Relaxed surfaces of Mo2LiZnCo4N8 (P-42m)

Miller indices refer to the conventional cell with roughly a = 4.6 Å, c = 8.7 Å. A slab's termination, or an adsorbate's site, needn't be the most stable one. Unless it was free, the lattice is the bulk crystal's, which may come from another functional.

A (112) slab (32 Co, 8 Li, 16 Mo, 64 N and 8 Zn atoms), relaxed in r2SCAN with the first 64 atoms held:
128
Lattice="6.4643 0 0 0 21.6936 0 0 0 23.1049" pbc="T T F"
Co 1.616 2.335 9.885
Co 4.848 2.335 9.885
Zn 0 5.068 9.901
Mo 3.232 5.068 9.901
Co 1.616 7.801 9.917
Co 4.848 7.801 9.917
Li 0 10.491 9.901
Mo 3.232 10.491 9.901
Co 1.616 13.182 9.885
Co 4.848 13.182 9.885
Zn 0 15.915 9.901
Mo 3.232 15.915 9.901
Co 1.616 18.648 9.917
Co 4.848 18.648 9.917
Li 0 21.338 9.901
Mo 3.232 21.338 9.901
N 3.232 8.695 10.431
N 3.232 19.542 10.431
N 3.232 3.276 10.481
N 3.232 14.123 10.481
N 1.736 0.549 10.573
N 4.728 0.549 10.573
N 0 3.177 10.614
N 1.699 5.946 10.553
N 4.765 5.946 10.553
N 0 8.552 10.624
N 1.736 11.396 10.573
N 4.728 11.396 10.573
N 0 14.024 10.614
N 1.699 16.793 10.553
N 4.765 16.793 10.553
N 0 19.399 10.624
Co 1.616 0.409 12.481
Co 4.848 0.409 12.481
Mo 0 3.142 12.497
Zn 3.232 3.142 12.497
Co 1.616 5.875 12.513
Co 4.848 5.875 12.513
Mo 0 8.565 12.497
Li 3.232 8.565 12.497
Co 1.616 11.256 12.481
Co 4.848 11.256 12.481
Mo 0 13.989 12.497
Zn 3.232 13.989 12.497
Co 1.616 16.722 12.513
Co 4.848 16.722 12.513
Mo 0 19.412 12.497
Li 3.232 19.412 12.497
N 0 6.769 13.027
N 0 17.616 13.027
N 0 1.35 13.076
N 1.533 4.02 13.148
N 4.931 4.02 13.148
N 0 12.197 13.076
N 1.533 14.867 13.148
N 4.931 14.867 13.148
N 3.232 1.251 13.21
N 3.232 6.626 13.219
N 1.496 9.47 13.168
N 4.968 9.47 13.168
N 3.232 12.098 13.21
N 3.232 17.473 13.219
N 1.496 20.316 13.168
N 4.968 20.316 13.168
N 0 5.468 6.772
N 0 16.315 6.772
Li 3.232 1.689 7.429
Li 3.232 12.536 7.429
Co 1.376 4.458 7.522
Co 5.089 4.458 7.522
Co 1.376 15.305 7.522
Co 5.089 15.305 7.522
N 0 0.001 7.562
Zn 3.232 6.994 7.592
Co 1.569 9.808 7.593
Co 4.895 9.807 7.593
N 0 10.848 7.562
Zn 3.232 17.841 7.592
Co 1.569 20.654 7.593
Co 4.895 20.654 7.593
Mo 0 7.015 7.742
Mo 0 17.862 7.742
Mo 0 1.819 7.765
N 1.612 7.966 7.849
N 4.853 7.966 7.849
Mo 0 12.666 7.765
N 1.611 18.813 7.849
N 4.853 18.813 7.849
N 1.621 2.694 7.959
N 4.843 2.694 7.959
N 3.232 5.096 7.958
N 3.232 10.587 7.957
N 1.621 13.54 7.959
N 4.843 13.54 7.959
N 3.232 15.943 7.958
N 3.232 21.433 7.957
Co 1.591 3.917 15.112
Co 4.873 3.917 15.112
Mo 3.232 6.611 15.12
Co 1.571 9.343 15.088
Co 4.893 9.343 15.088
Co 1.591 14.764 15.112
Co 4.873 14.764 15.112
Mo 3.232 17.457 15.12
Co 1.571 20.19 15.088
Co 4.893 20.19 15.088
Mo 3.232 1.184 15.151
Mo 3.232 12.031 15.151
Zn 0 1.144 15.256
Li 0 6.62 15.325
Zn 0 11.991 15.256
Li 0 17.467 15.325
N 0 4.431 15.472
N 3.232 4.678 15.505
N 0 9.989 15.541
N 3.232 10.174 15.495
N 0 15.277 15.472
N 3.232 15.525 15.505
N 0 20.836 15.541
N 3.232 21.02 15.495
N 1.71 2.079 15.622
N 4.755 2.079 15.622
N 1.78 7.577 15.582
N 4.685 7.577 15.582
N 1.71 12.926 15.622
N 4.755 12.926 15.622
N 1.78 18.423 15.582
N 4.685 18.423 15.582

A (101) slab (24 Co, 6 Li, 12 Mo, 48 N and 6 Zn atoms, net moment 0.2 μB), relaxed in r2SCAN with the first 36 atoms held:
96
Lattice="4.571 0 0 0 19.6732 0 0 0 26.7224" pbc="T T F"
Zn 2.285 4.526 11.337
Li 0 9.445 11.337
Zn 2.285 14.363 11.337
Li 0 19.281 11.337
N 3.487 3 11.893
N 1.228 7.877 11.901
N 3.487 12.837 11.893
N 1.228 17.714 11.901
Co 2.285 1.513 12.337
Co 2.285 11.349 12.337
Co 0 6.478 12.362
Co 0 16.315 12.362
N 3.343 0.035 12.948
N 1.084 4.936 12.909
N 3.343 9.872 12.948
N 1.084 14.773 12.909
Mo 0 3.464 13.361
Mo 2.285 8.383 13.361
Mo 0 13.301 13.361
Mo 2.285 18.219 13.361
N 1.084 1.993 13.813
N 3.343 6.894 13.775
N 1.084 11.829 13.813
N 3.343 16.73 13.775
Co 0 0.451 14.361
Co 2.285 5.416 14.385
Co 0 10.287 14.361
Co 2.285 15.253 14.385
N 3.487 3.929 14.829
N 1.228 8.888 14.821
N 3.487 13.765 14.829
N 1.228 18.725 14.821
Zn 2.285 2.402 15.385
Li 0 7.321 15.385
Zn 2.285 12.239 15.385
Li 0 17.157 15.385
Li 4.485 11.467 7.408
Zn 2.732 7.038 7.703
N 3.517 5.234 7.838
N 3.502 14.976 7.909
N 1.134 0.196 7.993
N 0.998 10.001 8.018
Co 2.577 3.791 8.527
Co 4.543 8.533 8.609
Co 2.51 13.659 8.592
Co 0.143 18.509 8.6
N 1.127 7.098 8.79
N 3.278 12.001 8.828
N 3.315 2.196 8.912
N 1.017 16.984 8.971
Mo 2.261 0.693 9.293
Mo 0.039 5.58 9.282
Mo 2.176 10.522 9.287
Mo 4.549 15.437 9.285
N 1.105 4.095 9.735
N 3.326 18.809 9.733
N 3.258 9.031 9.772
N 1.066 13.914 9.762
Co 0.014 2.56 10.295
Co 4.539 12.415 10.286
Co 2.278 17.365 10.329
Co 2.312 7.5 10.379
N 1.218 1.17 10.804
N 3.516 6.037 10.785
N 1.191 11.028 10.801
N 3.468 15.918 10.806
N 3.46 0.839 15.892
N 1.19 5.721 15.91
N 3.52 10.73 15.936
N 1.236 15.6 15.959
Co 2.319 9.258 16.337
Co 4.533 4.354 16.447
Co 0.004 14.201 16.43
Co 2.266 19.088 16.391
N 3.271 7.742 16.931
N 1.073 2.875 16.967
N 1.099 12.662 16.99
N 3.307 17.62 16.998
Mo 4.552 1.334 17.425
Mo 2.196 6.225 17.426
Mo 0.04 11.169 17.443
Mo 2.256 16.093 17.453
N 3.253 4.693 17.802
N 1.011 19.475 17.755
N 1.117 9.659 17.912
N 3.36 14.604 17.923
Co 2.5 3.104 18.137
Co 4.548 8.178 18.114
Co 0.172 17.912 18.102
Co 2.58 12.961 18.178
N 1.021 6.795 18.649
N 3.51 1.77 18.796
N 1.165 16.54 18.832
N 3.495 11.514 18.881
Zn 2.731 9.678 18.994
Li 4.506 15.188 19.37

A (111) slab (32 Co, 8 Li, 16 Mo, 64 N and 8 Zn atoms), relaxed in r2SCAN with the first 48 atoms held:
128
Lattice="6.4643 0 0 0 18.5809 0 0 0 26.4216" pbc="T T F"
Co 1.616 4.413 11.069
Co 4.848 4.413 11.069
Co 1.616 13.703 11.069
Co 4.848 13.703 11.069
N 3.232 5.483 11.377
N 0 14.774 11.377
N 0 5.425 11.533
N 3.232 14.716 11.533
Li 0 1.834 11.835
Mo 3.232 1.834 11.835
Mo 0 11.124 11.835
Li 3.232 11.124 11.835
N 1.736 2.89 12.227
N 4.728 2.89 12.227
N 1.496 12.181 12.227
N 4.968 12.181 12.227
Co 1.616 8.546 12.602
Co 4.848 8.546 12.602
Co 1.616 17.836 12.602
Co 4.848 17.836 12.602
N 3.232 0.257 12.846
N 0 9.548 12.846
N 0 0.174 13.071
N 3.232 9.464 13.071
Mo 0 5.917 13.351
Zn 3.232 5.917 13.351
Zn 0 15.207 13.351
Mo 3.232 15.207 13.351
N 1.533 6.942 13.731
N 4.931 6.942 13.731
N 1.699 16.233 13.731
N 4.765 16.233 13.731
Co 1.616 3.288 14.099
Co 4.848 3.288 14.099
Co 1.616 12.579 14.099
Co 4.848 12.579 14.099
N 0 4.359 14.407
N 3.232 13.649 14.407
N 3.232 4.301 14.563
N 0 13.591 14.563
Mo 0 0.71 14.866
Li 3.232 0.71 14.866
Li 0 10 14.866
Mo 3.232 10 14.866
N 1.496 1.766 15.258
N 4.968 1.766 15.258
N 1.736 11.056 15.258
N 4.728 11.056 15.258
N 0 6.375 7.161
N 3.232 15.665 7.161
Zn 3.232 8.33 7.534
Zn 0 17.62 7.534
N 1.533 9.157 7.619
N 4.931 9.157 7.619
N 1.699 18.447 7.619
N 4.765 18.447 7.619
Mo 0 8.176 7.662
Mo 3.232 17.467 7.662
Co 1.385 5.68 8.193
Co 5.079 5.68 8.193
Co 1.847 14.971 8.193
Co 4.618 14.971 8.193
N 3.232 6.486 8.43
N 0 15.776 8.43
Li 3.232 2.985 8.84
Li 0 12.276 8.84
N 1.608 4.107 9.133
N 4.857 4.107 9.133
N 1.625 13.397 9.133
N 4.84 13.397 9.133
Mo 0 3.186 9.268
Mo 3.232 12.476 9.268
Co 1.668 0.356 9.535
Co 4.797 0.356 9.535
Co 1.565 9.647 9.535
Co 4.9 9.647 9.535
N 0 1.389 9.616
N 3.232 10.68 9.616
N 3.232 1.349 10.03
N 0 10.639 10.03
Zn 0 7.082 10.204
Zn 3.232 16.373 10.204
Mo 3.232 7.009 10.287
Mo 0 16.299 10.287
N 1.743 8.068 10.723
N 4.721 8.068 10.723
N 1.489 17.359 10.723
N 4.975 17.359 10.723
Co 1.595 7.438 15.63
Co 4.869 7.438 15.63
Co 1.637 16.729 15.63
Co 4.827 16.729 15.63
N 3.232 8.4 15.847
N 0 17.69 15.847
N 0 8.345 16.048
N 3.232 17.636 16.048
Zn 0 4.7 16.424
Mo 3.232 4.784 16.413
Zn 3.232 13.99 16.424
Mo 0 14.074 16.413
N 1.651 5.804 16.727
N 4.813 5.804 16.727
N 1.581 15.094 16.727
N 4.883 15.094 16.727
Co 1.551 2.207 17.126
Co 4.913 2.207 17.126
Co 1.681 11.498 17.126
Co 4.783 11.498 17.126
N 3.232 3.17 17.26
N 0 12.46 17.26
N 0 2.979 17.402
N 3.232 12.269 17.402
Mo 0 8.917 17.891
Mo 3.232 18.208 17.891
N 1.773 0.669 18.089
N 4.691 0.668 18.089
Li 3.232 8.956 18.117
N 1.459 9.959 18.089
N 5.006 9.959 18.089
Li 0 18.247 18.117
Co 1.607 6.499 18.458
Co 4.858 6.499 18.458
Co 1.625 15.789 18.458
Co 4.839 15.789 18.458
N 3.232 6.837 18.852
N 0 7.254 18.909
N 0 16.127 18.852
N 3.232 16.545 18.909

A (102) slab (32 Co, 8 Li, 16 Mo, 64 N and 8 Zn atoms), relaxed in r2SCAN with the first 64 atoms held:
128
Lattice="4.571 0 0 0 25.2539 0 0 0 25.7453" pbc="T T F"
N 3.343 3.116 10.443
N 3.343 15.743 10.443
Co 2.285 1.52 10.548
Mo 2.285 4.659 10.529
Co 2.285 7.797 10.51
Zn 2.285 10.972 10.529
N 3.487 12.596 10.492
Co 2.285 14.147 10.548
Mo 2.285 17.286 10.529
Co 2.285 20.424 10.51
Zn 2.285 23.599 10.529
N 3.487 25.223 10.492
N 3.343 6.202 10.615
N 3.487 9.348 10.566
N 3.343 18.829 10.615
N 3.487 21.975 10.566
N 1.228 1.338 12.137
Li 0 3.004 12.105
N 1.228 4.67 12.074
Co 0 6.143 12.086
N 1.084 7.779 12.061
Mo 0 9.318 12.105
N 1.084 10.857 12.149
Co 0 12.493 12.125
N 1.228 13.965 12.137
Li 0 15.631 12.105
N 1.228 17.297 12.074
Co 0 18.77 12.086
N 1.084 20.406 12.061
Mo 0 21.945 12.105
N 1.084 23.484 12.149
Co 0 25.12 12.125
N 3.487 9.287 13.645
N 3.343 12.433 13.596
N 3.487 21.914 13.645
N 3.343 25.06 13.596
Mo 2.285 1.349 13.682
Co 2.285 4.488 13.663
N 3.487 6.039 13.719
Zn 2.285 7.663 13.682
Co 2.285 10.838 13.701
Mo 2.285 13.976 13.682
Co 2.285 17.115 13.663
N 3.487 18.666 13.719
Zn 2.285 20.29 13.682
Co 2.285 23.465 13.701
N 3.343 2.892 13.768
N 3.343 15.519 13.768
N 1.228 1.36 15.227
Co 0 2.833 15.239
N 1.084 4.469 15.214
N 1.228 13.987 15.227
Co 0 15.46 15.239
N 1.084 17.096 15.214
Mo 0 6.008 15.258
N 1.084 7.547 15.302
Co 0 9.183 15.278
N 1.228 10.656 15.29
Li 0 12.322 15.258
Mo 0 18.635 15.258
N 1.084 20.174 15.302
Co 0 21.81 15.278
N 1.228 23.283 15.29
Li 0 24.949 15.258
N 3.122 6.418 7.255
N 3.383 9.572 7.348
N 3.122 19.045 7.255
N 3.382 22.199 7.348
N 3.4 0.051 7.492
N 3.425 3.397 7.463
N 3.4 12.678 7.492
N 3.425 16.024 7.463
Zn 2.476 1.749 7.642
Zn 2.476 14.376 7.642
Co 2.498 4.797 7.695
Mo 2.458 7.994 7.746
Co 2.415 11.078 7.668
Co 2.498 17.423 7.695
Mo 2.458 20.621 7.746
Co 2.415 23.705 7.669
Mo 4.549 0.013 8.919
Co 4.493 3.218 8.908
Li 4.529 6.266 8.879
Co 4.46 9.337 8.872
N 0.998 11.036 8.892
Mo 4.549 12.64 8.919
Co 4.493 15.844 8.908
Li 4.529 18.893 8.879
Co 4.461 21.964 8.872
N 0.998 23.663 8.892
N 1.031 1.578 8.952
N 1.209 4.634 8.962
N 1.092 7.945 9.018
N 1.031 14.205 8.952
N 1.209 17.261 8.962
N 1.092 20.572 9.018
N 3.361 2.748 16.762
N 3.474 6.008 16.826
N 3.329 9.093 16.79
N 3.361 15.375 16.762
N 3.474 18.635 16.826
N 3.329 21.72 16.79
Co 2.162 1.26 16.87
Zn 2.242 4.394 16.905
Co 2.267 7.549 16.868
Mo 2.255 10.664 16.874
N 3.252 12.288 16.927
Co 2.162 13.887 16.87
Zn 2.242 17.021 16.905
Co 2.267 20.176 16.868
Mo 2.255 23.291 16.874
N 3.252 24.915 16.927
Mo 0.166 2.652 18.042
Mo 0.166 15.279 18.042
Co 0.286 5.882 18.059
Co 0.103 12.184 18.066
Co 0.286 18.509 18.059
Co 0.103 24.811 18.066
N 1.176 7.259 18.208
N 1.176 19.886 18.208
N 1.103 10.649 18.259
N 1.103 23.276 18.259
N 1.049 1.064 18.404
Li 0.064 8.958 18.364
N 1.049 13.691 18.404
Li 0.064 21.585 18.364
N 0.918 4.234 18.492
N 0.918 16.861 18.492
